Relaxed structures: amorphous In69Ga21Al10 oxide

A learned potential made each cell by melting and quenching, and DFT then relaxed it at 0 K.

A cell of the glass, with its volume free (Al4Ga8In28O60), relaxed in r2SCAN+rVV10:
100
Lattice="10.9413 0 0 0 10.9413 0 0 0 10.9413" pbc="T T T"
O 9.29 7.56 0.043
In 7.16 10.486 0.005
O 0.871 10.655 0.618
O 9.541 1.96 0.718
O 3.122 4.738 0.675
In 2.312 6.671 0.826
O 8.999 9.978 0.783
O 3.909 10.128 0.769
O 6.291 8.551 0.886
O 10.607 4.771 1.226
In 8.675 3.699 1.442
O 6.209 0.618 1.546
In 5.391 5.006 1.707
In 8.271 8.02 1.736
O 1.004 8.076 1.698
In 2.397 3.135 1.767
O 3.269 1.275 1.875
In 10.071 0.381 2.022
O 6.695 3.406 2.016
O 3.98 6.788 2.191
In 2.119 10.03 2.216
Al 4.653 0.251 2.314
O 6.766 6.349 2.728
Ga 6.784 1.844 2.966
Ga 10.739 5.125 3.016
In 5.48 8.101 3.078
O 3.994 4.067 3.241
O 9.618 6.935 3.193
O 0.944 0.676 3.346
O 8.58 1.32 3.253
O 1.164 3.775 3.267
Al 0.226 7.964 3.346
O 7.267 9.132 3.259
O 10.172 9.549 3.341
O 4.112 9.768 3.296
O 9.18 4.2 3.539
O 5.133 1.22 3.842
In 3.214 5.927 3.95
O 0.96 6.33 4.026
O 1.638 8.909 4.026
In 7.97 5.902 4.379
In 1.06 2.418 4.777
In 8.577 9.272 4.81
Ga 0.478 10.407 4.819
O 6.899 2.618 4.869
O 4.501 7.357 4.885
In 9.008 2.511 4.968
In 4.367 3.054 5.102
In 3.361 9.105 5.313
In 6.115 0.613 5.648
O 10.585 1.115 5.622
O 7.802 7.552 5.69
O 10.439 9.093 5.793
O 10.924 4.076 5.891
O 5.446 4.64 5.9
O 2.765 5.359 5.865
Ga 0.966 5.636 5.902
O 2.665 2.25 6.02
O 8.103 4.714 6.016
O 7.949 10.8 6.037
O 1.913 10.414 6.053
O 4.947 10.053 6.36
Al 6.788 3.574 6.559
O 5.542 2.134 6.947
In 4.556 6.173 6.989
O 8.498 2.466 7.068
O 0.441 6.781 7.238
O 3.508 8.123 7.402
In 1.787 0.896 7.46
In 9.483 4.359 7.518
Ga 10.701 8.564 7.5
In 9.009 0.482 7.734
In 7.71 7.715 7.747
Ga 4.364 9.699 8.067
O 9.066 9.217 8.234
O 6.74 3.974 8.366
O 6.08 6.694 8.415
O 10.928 0.992 8.506
O 3.286 5.334 8.529
O 8.627 6.025 8.594
O 3.259 0.134 8.706
In 2.111 7.161 8.684
O 0.897 9.028 8.843
In 6.042 2.132 8.997
O 10.634 4.076 9.154
O 7.58 0.824 9.346
O 5.646 9.611 9.394
Al 6.969 5.359 9.462
Ga 3.936 4.394 9.947
O 4.341 2.543 10.027
In 10.808 2.296 10.119
In 9.985 5.719 10.344
O 0.876 6.708 10.274
O 3.408 7.683 10.329
O 5.521 5.175 10.574
In 3.017 0.829 10.658
In 10.864 8.911 10.745
O 1.749 2.439 10.823
O 8.079 4.881 10.815
Ga 4.788 8.702 10.793

A cell of the glass, with its volume free (Al4Ga9In27O60), relaxed in r2SCAN+rVV10:
100
Lattice="10.8681 0 0 0 10.8681 0 0 0 10.8681" pbc="T T T"
O 1.03 10.092 0.044
O 4.11 9.09 0.131
O 1.629 7.093 0.404
In 4.235 2.971 0.544
In 2.917 10.806 0.542
In 6.62 10.73 0.745
O 8.557 4.945 0.831
O 9.55 7.752 0.77
O 2.746 4.383 0.932
O 2.331 1.835 1.06
O 5.813 4.295 1.055
Ga 8.04 6.722 1.053
O 10.538 2.443 1.181
O 8.7 10.793 1.207
O 5.346 1.382 1.447
In 10.487 9.465 1.427
Al 4.277 8.706 1.872
In 2.098 5.949 2.12
O 5.908 9.345 2.106
O 3.984 7.027 2.258
O 10.848 5.713 2.407
Al 1.134 1.836 2.456
O 7.935 2.416 2.472
In 9.589 3.967 2.483
O 3.108 9.874 2.468
O 7.063 6.654 2.639
O 0.227 0.266 2.685
In 5.257 5.484 2.744
O 0.635 8.439 2.95
Ga 6.178 2.219 2.959
In 9.076 0.829 3.19
O 0.483 3.189 3.39
O 5.063 3.549 3.591
Ga 10.539 7.034 3.606
In 7.059 8.62 3.621
O 2.338 1.429 3.821
In 1.589 10.04 3.974
O 2.672 5.142 4.065
O 8.839 7.487 4.206
O 8.237 10.17 4.238
O 8.535 4.418 4.28
O 6.042 1.065 4.437
Ga 7.693 5.972 4.659
O 5.794 5.948 4.826
In 4.09 0.894 4.972
O 9.658 1.61 4.991
In 1.685 3.116 5.059
O 0.25 6.75 5.346
O 5.957 8.899 5.342
Ga 1.976 6.063 5.525
O 2.951 10.225 5.529
In 4.926 4.061 5.647
O 0.242 9.525 5.749
In 8.45 3.02 5.876
O 3.005 7.468 5.995
In 7.058 10.636 5.993
O 3.526 2.492 6.231
In 9.615 7.934 6.261
O 8.013 6.464 6.417
O 1.55 4.629 6.542
In 5.071 7.37 6.454
In 10.215 0.406 6.664
O 0.772 2.072 6.71
O 6.556 3.342 6.658
In 2.054 9.043 6.953
O 8.61 9.538 7.062
O 8.219 1.247 7.206
O 4.427 5.369 7.165
O 5.424 0.375 7.317
O 9.24 4.113 7.466
In 0.325 3.793 7.975
Ga 8.356 5.614 8
O 1.149 10.698 8.006
In 2.394 1.585 8.053
O 6.264 7.787 8.141
O 3.792 8.914 8.242
In 6.519 2.007 8.303
O 9.293 7.144 8.619
Ga 4.007 4.518 8.722
Al 4.812 10.294 8.73
O 1.025 8.188 8.814
O 2.468 3.508 8.986
In 7.945 8.887 8.994
O 7.081 5.162 9.276
Al 0.428 9.816 9.311
O 0.266 2.058 9.379
O 3.65 0.594 9.473
O 5.115 3.177 9.457
Ga 5.97 6.661 9.553
O 9.597 10.176 9.565
O 6.413 10.373 9.604
O 0.06 4.844 9.765
O 4.242 6.082 9.789
In 2.965 7.758 9.859
O 7.684 2.287 10.137
In 10.75 6.8 10.164
In 9.527 1.322 10.488
O 7.006 7.654 10.71
In 1.166 3.414 10.804
Ga 7.24 3.984 10.77

A cell of the glass, with its volume free (Al4Ga8In28O60), relaxed in r2SCAN+rVV10:
100
Lattice="10.8923 0 0 0 10.8923 0 0 0 10.8923" pbc="T T T"
In 9.539 1.872 0.011
O 2.849 1.826 0.176
O 7.978 5.492 0.195
In 7.233 7.62 0.335
O 5.891 2.797 0.361
In 6.259 0.388 0.721
In 9.883 9.542 0.865
In 9.958 6.138 0.977
O 4.435 10.158 1.009
O 7.617 9.65 1.094
In 1.464 3.214 1.186
O 3.615 4.302 1.22
O 7.942 1.546 1.262
Ga 1.865 8.513 1.355
O 0.157 7.871 1.566
Ga 3.241 0.532 1.675
O 1.65 10.326 1.684
O 10.509 2.246 1.89
O 1.006 5.12 1.869
O 8.191 7.332 2.218
In 5.155 3.271 2.298
O 3.286 7.731 2.327
O 4.946 1.231 2.555
O 9.334 4.647 2.572
O 2.247 1.864 2.657
In 2.926 5.697 2.653
O 9.803 10.161 2.882
In 8.532 2.591 2.955
In 0.367 0.715 3.11
In 7.847 9.328 3.187
O 6.821 3.797 3.44
In 7.82 5.789 3.497
Al 4.129 8.63 3.592
O 5.79 9.179 3.671
O 3.977 4.186 3.868
In 0.082 5.064 3.877
O 3.356 10.185 3.938
O 7.4 0.55 4.044
O 1.742 6.206 4.277
In 5.361 0.28 4.494
O 9.647 1.934 4.597
In 2.762 2.456 4.555
O 1.025 3.494 4.74
O 9.497 6.128 4.913
O 1.309 0.83 4.982
O 6.521 6.092 5.041
O 4.193 7.684 5.084
O 8.089 8.533 5.092
Al 2.127 10.187 5.224
Ga 8.689 0.49 5.323
In 5.364 4.318 5.425
O 4.506 1.958 5.574
In 10.106 8.155 5.647
O 1.306 8.651 5.57
In 6.125 8.156 5.906
In 2.594 6.788 6.021
O 9.985 10.261 5.966
In 10.888 2.556 6.26
O 5.934 10.254 6.539
In 8.136 5.701 6.645
O 6.89 3.959 6.68
O 3.834 5.096 6.74
O 3.021 10.464 6.657
O 8.527 1.116 7.105
O 9.336 3.864 7.169
O 1.122 4.044 7.411
O 9.594 7.031 7.424
In 4.297 0.889 7.583
O 6.739 7.02 7.591
Ga 7.694 2.69 7.719
Al 9.97 10.761 7.702
Al 2.775 4.186 7.828
O 1.582 7.013 7.816
O 0.21 1.237 7.876
In 2.129 9.085 7.981
Ga 6.927 10.697 8.117
O 6.206 1.578 8.218
O 4.071 8.113 8.166
O 3.284 2.58 8.381
O 0.106 9.397 8.351
O 8.545 9.851 8.4
In 5.071 6.357 8.66
Ga 9.532 8.274 8.734
In 10.492 4.309 8.812
O 3.011 10.63 9.207
O 5.713 4.501 9.274
O 3.011 5.114 9.354
O 8.416 3.08 9.512
In 1.477 1.097 9.56
Ga 1.789 6.51 9.584
O 6.041 10.295 9.708
O 0.132 5.83 10.062
In 4.326 9.103 10.092
O 0.404 2.928 10.216
In 4.136 3.381 10.2
Ga 7.079 4.056 10.42
O 10.54 0.148 10.464
O 9.189 7.924 10.484
O 2.339 8.025 10.497
O 5.374 7.308 10.57

A cell of the glass, with its volume free (Al4Ga9In27O60), relaxed in r2SCAN+rVV10:
100
Lattice="10.8647 0 0 0 10.8647 0 0 0 10.8647" pbc="T T T"
O 8.117 0.71 0.102
O 1.154 7.885 0.067
O 2.954 10.427 0.27
O 1.376 5.007 0.45
Al 7.524 9.8 0.456
O 6.742 7.991 0.568
In 8.353 2.604 0.906
In 5.134 4.175 0.877
O 3.942 8.041 0.882
O 5.924 10.414 1.02
O 10.36 3.274 1.11
O 9.226 6.358 1.134
O 1.999 1.815 1.34
In 10.393 8.253 1.339
O 7.187 4.46 1.535
Ga 10.607 5.124 1.576
In 2.44 6.64 1.554
O 8.787 9.502 1.732
O 4.075 5.465 2.011
In 5.511 8.771 2.282
In 2.393 10.753 2.265
O 7.536 1.634 2.53
O 4.923 2.824 2.546
O 0.575 6.651 2.494
O 0.75 9.464 2.658
In 0.808 2.564 2.843
In 7.928 5.619 3.12
In 8.596 0.081 3.335
Al 6.386 2.511 3.442
O 9.894 4.707 3.364
O 6.011 6.962 3.421
O 1.936 4.182 3.511
O 3.955 9.778 3.464
Al 4.499 6.027 3.612
O 10.097 1.655 3.677
O 3.055 7.07 3.745
O 2.342 1.313 3.884
O 6.728 9.719 3.901
In 3.63 3.105 4.222
O 7.302 3.806 4.258
In 0.86 5.716 4.432
Ga 0.236 9.046 4.389
O 5.651 1.557 4.747
O 4.7 4.824 4.849
O 9.504 9.801 4.763
Ga 5.232 10.526 4.84
In 9.374 3.201 4.947
O 8.148 6.392 5.042
Ga 3.228 8.473 4.966
In 6.831 7.974 5.323
O 0.055 7.422 5.353
O 1.723 9.626 5.37
O 8.262 1.5 5.593
Ga 2.259 0.795 5.656
O 4.928 8.72 5.737
O 0.178 4.313 5.852
O 3.86 0.075 6.129
In 6.529 4.658 6.05
O 3.143 2.616 6.217
Al 6.635 1.514 6.288
O 2.735 7.289 6.417
O 0.774 1.304 6.632
In 8.951 10.544 6.633
O 6.536 10.663 6.633
O 8.571 4.346 6.739
O 5.984 6.426 6.882
In 9.367 6.395 6.85
O 8.21 8.463 6.884
O 6.068 2.918 7.19
In 1.427 3.342 7.2
In 1.108 8.325 7.207
In 4.107 6.354 7.639
In 4.733 9.877 7.694
O 10.587 9.791 7.808
O 0.223 6.658 8.047
O 8.846 1.181 8.15
O 2.97 4.644 8.172
In 4.241 2.638 8.267
In 9.047 3.222 8.374
In 1.217 0.295 8.466
O 2.544 9.502 8.493
Ga 7.526 8.184 8.586
O 4.895 0.677 8.833
O 8.302 6.541 8.794
O 2.274 2.055 8.915
O 0.165 3.8 8.917
O 5.661 8.376 8.871
In 1.447 5.727 9.372
O 3.264 7.074 9.475
Ga 9.261 0.185 9.634
O 8.332 9.405 9.737
O 8.094 3.726 10.055
O 0.075 0.705 10.16
O 5.642 5.64 10.235
Ga 2.659 8.788 10.277
O 4.633 2.783 10.391
Ga 5.171 7.398 10.455
In 1.046 2.628 10.558
In 7.731 5.734 10.605
In 4.653 0.785 10.855

A cell of the glass, with its volume free (Al4Ga8In28O60), relaxed in r2SCAN+rVV10:
100
Lattice="10.8781 0 0 0 10.8781 0 0 0 10.8781" pbc="T T T"
O 8.079 2.878 0.084
In 0.822 4.036 0.09
Ga 10.606 9.12 0.086
In 7.582 9.419 0.171
O 9.113 8.03 0.308
In 2.283 1.406 0.498
O 7.092 5.879 0.546
In 2.81 7.619 0.475
O 6.686 0.397 0.607
O 0.146 2.11 0.557
O 1.767 5.74 0.7
O 4.445 6.261 0.848
O 9.687 10.57 0.945
O 9.959 5.114 1.01
O 3.963 9.202 1.138
O 0.93 8.338 1.222
O 2.476 3.301 1.664
In 8.388 3.95 1.895
O 4.182 1.023 2.022
O 6.86 8.496 2.024
O 1.665 0.385 2.211
In 0.318 6.518 2.162
Ga 6.643 6.687 2.169
In 6.243 1.457 2.289
O 6.302 3.507 2.312
In 3.392 5.138 2.306
In 10.544 0.983 2.433
O 8.85 2.16 2.913
In 3.257 9.983 2.864
O 2.115 6.491 3.241
O 7.886 5.588 3.267
In 2.895 2.177 3.414
O 5.29 6.239 3.395
Ga 6.688 9.322 3.674
O 6.838 0.24 3.824
O 10.572 4.795 3.954
O 10.314 7.52 3.996
O 0.819 2.057 4.108
O 3.851 3.927 4.173
In 6.066 4.333 4.224
O 4.877 8.935 4.171
O 10.034 10.685 4.188
O 1.957 9.268 4.362
Ga 9.248 5.985 4.503
O 7.914 8.489 4.719
Al 9.56 9.045 4.715
O 3.271 0.617 4.768
In 8.398 1.354 4.882
Al 0.173 3.461 5.007
In 1.535 7.393 5.042
Ga 5.034 7.132 5.06
In 1.146 0.123 5.177
O 6.736 2.658 5.217
O 3.374 6.682 5.8
O 9.672 2.837 5.93
In 4.178 9.967 5.909
O 5.677 5.45 5.97
O 1.479 3.627 6.217
In 3.374 4.587 6.235
O 8.745 5.888 6.248
O 10.407 9.121 6.286
O 8.206 0.107 6.557
O 0.695 6.429 6.649
O 5.528 8.133 6.648
In 5.862 1.977 6.924
O 2.772 9.135 7.138
O 5.37 0.054 7.218
O 1.106 0.518 7.203
O 4.138 3.031 7.437
In 6.935 6.328 7.436
In 9.876 7.413 7.37
In 9.916 10.75 7.746
In 9.061 3.591 7.797
In 3.881 7.366 7.939
In 6.945 9.707 7.851
In 1.171 2.475 7.969
O 8.068 7.963 8.139
O 2.927 5.383 8.248
O 7.27 2.567 8.277
Ga 1.149 5.817 8.373
O 10.087 1.851 8.6
Ga 1.995 9.726 8.722
O 0.201 4.241 8.847
O 8.102 5.125 8.786
O 5.492 6.523 8.945
Al 4.028 3.127 9.204
O 10.739 6.87 9.228
O 0.224 9.777 9.289
O 8.415 10.539 9.32
O 2.55 8.017 9.388
O 4.992 1.68 9.72
O 2.364 2.849 9.723
O 5.958 9.209 9.68
O 2.798 0.023 9.912
Ga 6.551 2.695 9.978
O 5.244 4.077 10.082
In 8.99 6.206 10.273
In 9.269 1.247 10.443
Al 5.568 5.739 10.48
In 4.786 10.613 10.601

A cell of the glass, with its volume free (Al4Ga8In28O60), relaxed in r2SCAN+rVV10:
100
Lattice="10.9321 0 0 0 10.9321 0 0 0 10.9321" pbc="T T T"
O 6.219 7.886 0.096
In 8.023 1.021 0.27
O 1.623 4.728 0.295
In 7.935 4.759 0.299
O 9.91 0.246 0.513
O 8.733 2.931 0.626
O 9.212 8.378 0.568
O 4.273 10.545 0.626
In 10.835 3.438 0.739
O 3.115 7.283 0.664
In 4.535 1.758 0.945
In 10.578 6.79 0.85
O 4.268 4.764 1.007
O 7.045 10.258 1.048
In 5.207 6.592 1.297
O 0.939 9.708 1.542
In 2.922 9.182 1.552
O 0.909 1.907 1.691
O 9.939 5.066 1.783
O 7.078 5.732 1.897
Ga 0.037 0.319 2.144
In 2.528 5.582 2.154
O 4.811 8.397 2.333
In 8.421 9.316 2.325
Ga 5.539 10.242 2.304
O 5.913 1.173 2.5
O 0.853 6.831 2.529
O 3.722 2.622 2.647
O 3.585 10.436 3.233
O 9.543 10.844 3.311
O 1.238 4.391 3.447
O 9.062 7.574 3.38
In 1.91 2.48 3.54
Al 10.838 5.583 3.49
O 4.129 5.94 3.521
Ga 7.892 6.052 3.509
O 6.704 9.493 3.623
Ga 5.016 2.057 3.85
O 1.02 0.715 4.078
O 9.253 5.001 4.297
In 4.841 7.808 4.291
O 6.008 3.536 4.46
O 6.626 6.656 4.685
In 2.185 9.98 4.656
O 2.826 8.023 5.022
O 0.316 6.448 5.125
In 10.186 0.769 5.245
O 3.253 2.834 5.316
In 4.477 4.773 5.251
In 9.782 8.05 5.284
O 5.329 0.977 5.357
In 6.714 10.36 5.44
O 0.227 9.573 5.574
O 10.714 2.897 5.836
O 8.146 0.925 5.95
Al 1.846 6.876 5.925
In 7.018 2.712 6.036
Ga 9.679 4.827 6.129
O 5.405 8.723 6.139
O 2.709 5.401 6.228
O 8.167 9.091 6.311
In 1.622 3.695 6.591
O 9.094 6.602 6.737
In 6.983 7.16 6.704
O 2.815 10.419 6.665
O 5.562 5.481 6.885
In 4.021 1.436 6.984
O 8.409 3.799 7.068
O 10.458 0.577 7.42
Ga 4.25 9.435 7.4
O 1.478 7.588 7.545
O 5.575 2.755 7.565
O 0.006 4.8 7.619
In 0.937 9.791 7.603
O 2.277 2.165 7.809
In 8.639 10.481 7.928
In 9.882 2.602 8.025
O 5.185 10.881 8.103
In 10.45 6.747 8.435
Al 5.595 5.437 8.644
O 10.106 8.966 8.552
O 6.724 6.837 8.715
O 8.183 1.53 8.911
O 4.088 8.552 8.969
Ga 6.536 2.498 9.086
O 3.867 5.389 9.269
O 7.53 9.493 9.328
In 2.692 7.172 9.501
O 1.535 10.402 9.544
In 1.738 1.494 9.684
O 0.081 2.679 9.73
O 6.499 4.276 9.711
O 9.047 6.215 10.09
O 0.702 7.432 10.119
Ga 7.785 7.755 10.074
In 5.59 9.809 10.069
O 3.332 2.581 10.408
O 6.066 1.462 10.506
In 10.804 9.527 10.549
Al 3.247 4.333 10.585
